Relaxed structures: Al0.1875Ga0.8125As0.25P0.75/Al0.75Ga0.25P on GaP(001)

Each layer is strained to the substrate's lattice, and an alloy is one quasirandom cell.

Bulk Al0.1875Ga0.8125As0.25P0.75, strained in its (001) plane (3 Al, 4 As, 13 Ga and 12 P atoms), relaxed in r2SCAN+rVV10:
32
Lattice="7.6863 0 0 0 7.6863 0 0 0 11.0902" pbc="T T T"
Ga 0 3.884 0.724
Ga 3.844 3.893 0.718
Ga 3.882 7.639 0.683
Al 7.638 7.64 0.688
P 1.93 3.867 2.09
P 5.758 3.865 2.088
As 1.922 7.669 2.09
P 5.756 7.667 2.095
Ga 5.723 1.929 3.432
Ga 1.965 1.968 3.468
Ga 1.928 5.725 3.523
Al 5.762 5.761 3.487
P 3.851 1.93 4.864
As 7.68 1.924 4.865
P 3.852 5.757 4.866
P 7.68 5.758 4.861
Ga 3.848 3.851 6.237
Ga 3.842 7.679 6.23
Ga 7.682 3.89 6.273
Al 0.003 7.634 6.268
P 1.931 3.864 7.613
P 5.756 3.865 7.61
P 1.931 7.665 7.617
P 5.756 7.663 7.615
Ga 1.923 1.924 8.938
Ga 5.764 1.931 8.928
Ga 1.933 5.762 9.02
Ga 5.753 5.753 9.011
As 3.849 1.932 10.387
As 7.681 1.926 10.385
P 3.85 5.756 10.388
P 7.68 5.755 10.38

A superlattice of the two layers (24 Al, 6 As, 24 Ga and 42 P atoms), relaxed in r2SCAN:
96
Lattice="7.6863 0 0 0 7.6863 0 0 0 33.0657" pbc="T T T"
Al 7.639 0.004 0.682
Ga 7.685 3.842 0.73
Ga 3.845 3.852 0.707
Ga 3.883 7.677 0.673
P 1.933 3.851 2.087
P 5.753 3.851 2.087
As 1.923 7.683 2.083
P 5.756 7.682 2.088
Ga 5.721 1.927 3.442
Ga 1.969 1.966 3.478
Ga 1.929 5.725 3.503
Al 5.761 5.764 3.467
P 7.68 5.76 4.844
P 3.852 1.931 4.872
As 7.68 1.924 4.869
P 3.852 5.758 4.851
Ga 3.848 3.857 6.234
Ga 3.842 7.674 6.225
Ga 7.681 3.896 6.264
Al 0.002 7.63 6.262
P 1.929 3.868 7.608
P 5.757 3.869 7.606
P 1.93 7.663 7.611
P 5.757 7.66 7.61
Ga 1.923 1.925 8.931
Ga 5.764 1.931 8.921
Ga 1.931 5.763 9.018
Ga 5.754 5.754 9.01
As 3.849 1.933 10.382
As 7.681 1.926 10.381
P 3.849 5.756 10.383
P 7.679 5.757 10.379
Ga -0.001 3.886 11.81
Ga 3.844 3.895 11.807
Ga 3.882 7.637 11.769
Al 7.638 7.64 11.777
P 1.927 3.871 13.178
P 5.759 3.868 13.175
As 1.923 7.665 13.179
P 5.755 7.663 13.181
Ga 5.722 1.929 14.511
Ga 1.965 1.969 14.549
Ga 1.926 5.723 14.622
Al 5.762 5.76 14.581
P 3.853 1.929 15.942
As 7.677 1.929 15.946
P 3.854 5.755 15.966
P 7.676 5.756 15.965
Al 3.842 0.002 17.318
Ga 3.854 3.838 17.332
Al 7.679 3.88 17.372
Al 0.001 7.648 17.357
P 1.934 3.846 18.712
P 5.756 3.847 18.729
P 1.933 7.682 18.708
P 5.753 7.681 18.708
Al 1.925 1.921 20.076
Al 5.763 1.917 20.081
Al 1.933 5.764 20.086
Al 5.753 5.768 20.09
P 0.002 1.92 21.444
P 3.843 1.92 21.449
P 0 5.765 21.445
P 3.843 5.766 21.464
Al 0.001 0.001 22.816
Ga 3.844 0.004 22.824
Al 0.001 3.841 22.814
Ga 3.845 3.838 22.822
P 1.921 0 24.188
P 1.92 3.842 24.186
P 5.767 3.843 24.187
P 5.767 7.685 24.188
Al 1.923 1.922 25.551
Ga 5.761 1.922 25.554
Al 1.924 5.764 25.553
Al 5.761 5.763 25.557
P 0.002 1.919 26.919
P 3.84 1.917 26.924
P 0.001 5.766 26.92
P 3.841 5.768 26.925
Al 3.845 0 28.3
Al 7.685 0.001 28.293
Al 0.003 3.841 28.283
Ga 3.84 3.841 28.288
P 5.767 3.841 29.646
P 1.919 0.003 29.668
P 5.767 0.002 29.668
P 1.919 3.84 29.663
Al 1.923 1.924 31.042
Al 5.764 1.934 31.029
Al 1.918 5.762 31.031
Al 5.768 5.752 31.018
P 3.85 1.931 32.399
P 7.68 1.935 32.401
P 3.85 5.755 32.382
P 7.678 5.753 32.402
